Relaxed structures: Fm-3m Co2FeAl(110) on Fm-3m K2Te(110)

2 cells of Co2FeAl(110) on 1 of K2Te(110), with [001] along [1-10]; the film is strained by +1.9% and +1.9% in the plane and −2.1% along its normal. The learned potential PET-MAD placed the film on the substrate, for up to three pairs of terminations. DFT then relaxed up to 6 Å on each side of the interface, with the rest of the substrate held and the rest of the film rigid, and the same atoms of each slab alone.

The interface (12 Al, 24 Co, 12 Fe, 14 K and 7 Te atoms), relaxed in r2SCAN+rVV10:
69
Lattice="5.7496 0 0 0 8.1311 0 0 0 43.2" pbc="T T F"
K 2.871 6.262 6.747
K 2.869 1.867 6.751
Te 5.744 8.13 6.817
Te 2.869 4.066 9.488
K 5.747 2.044 9.583
K 5.747 6.087 9.585
Te 0 0 12.411
K 2.875 2.033 12.411
K 2.875 6.098 12.411
K 0 2.033 15.286
Te 2.875 4.066 15.286
K 0 6.098 15.286
Te 0 0 18.16
K 2.875 2.033 18.16
K 2.875 6.098 18.16
Te 2.819 4.055 20.935
K 5.693 2.036 21.077
K 5.691 6.08 21.07
K 2.758 2.029 23.776
K 2.756 6.032 23.785
Te 5.594 8.114 24.155
Co 5.375 1.894 26.529
Co 5.373 5.949 26.547
Al 3.911 3.926 26.621
Fe 1.08 7.989 26.647
Al 3.854 7.994 26.631
Co 2.451 1.918 26.708
Fe 1.052 3.928 26.743
Co 2.456 5.937 26.71
Al 0.999 1.884 28.62
Fe 3.914 1.892 28.584
Co 2.465 3.922 28.633
Co 5.341 3.922 28.606
Al 1.003 5.962 28.624
Fe 3.915 5.953 28.588
Co 2.445 7.988 28.599
Co 5.343 7.988 28.563
Co 2.469 1.887 30.579
Co 5.333 1.887 30.588
Fe 1.024 3.922 30.595
Al 3.902 3.922 30.597
Co 2.469 5.959 30.581
Co 5.333 5.958 30.59
Fe 1.02 7.989 30.587
Al 3.9 7.989 30.575
Al 1.024 1.89 32.564
Fe 3.898 1.89 32.564
Co 2.461 3.923 32.564
Co 5.336 3.923 32.564
Al 1.024 5.956 32.564
Fe 3.898 5.956 32.564
Co 2.461 7.988 32.564
Co 5.336 7.988 32.564
Co 2.461 1.89 34.518
Co 5.336 1.89 34.518
Fe 1.024 3.923 34.518
Al 3.898 3.923 34.518
Co 2.461 5.956 34.518
Co 5.336 5.956 34.518
Fe 1.024 7.988 34.518
Al 3.898 7.988 34.518
Al 1.024 1.89 36.472
Fe 3.898 1.89 36.472
Co 2.461 3.923 36.472
Co 5.336 3.923 36.472
Al 1.024 5.956 36.472
Fe 3.898 5.956 36.472
Co 2.461 7.988 36.472
Co 5.336 7.988 36.472

The strained slab of Fm-3m Co2FeAl(110) alone (12 Al, 24 Co and 12 Fe atoms), relaxed in r2SCAN+rVV10:
48
Lattice="5.7496 0 0 0 8.1311 0 0 0 23.04" pbc="T T F"
Al 3.813 3.909 6.542
Al 3.813 7.975 6.542
Co 2.372 1.876 6.579
Co 5.254 1.876 6.579
Co 2.372 5.942 6.579
Co 5.254 5.942 6.579
Fe 0.938 3.909 6.666
Fe 0.938 7.975 6.666
Fe 3.813 1.876 8.527
Co 2.373 3.909 8.546
Co 5.252 3.909 8.546
Fe 3.813 5.942 8.527
Co 2.373 7.974 8.546
Co 5.252 7.974 8.546
Al 0.938 1.876 8.563
Al 0.938 5.942 8.563
Co 2.38 1.876 10.522
Co 5.245 1.876 10.522
Fe 0.938 3.909 10.528
Al 3.813 3.909 10.528
Co 2.38 5.942 10.522
Co 5.245 5.942 10.522
Fe 0.938 7.974 10.528
Al 3.813 7.974 10.528
Al 0.938 1.876 12.497
Fe 3.813 1.876 12.497
Co 2.375 3.909 12.497
Co 5.25 3.909 12.497
Al 0.938 5.941 12.497
Fe 3.813 5.941 12.497
Co 2.375 7.974 12.497
Co 5.25 7.974 12.497
Co 2.375 1.876 14.451
Co 5.25 1.876 14.451
Fe 0.938 3.909 14.451
Al 3.813 3.909 14.451
Co 2.375 5.941 14.451
Co 5.25 5.941 14.451
Fe 0.938 7.974 14.451
Al 3.813 7.974 14.451
Al 0.938 1.876 16.405
Fe 3.813 1.876 16.405
Co 2.375 3.909 16.405
Co 5.25 3.909 16.405
Al 0.938 5.941 16.405
Fe 3.813 5.941 16.405
Co 2.375 7.974 16.405
Co 5.25 7.974 16.405
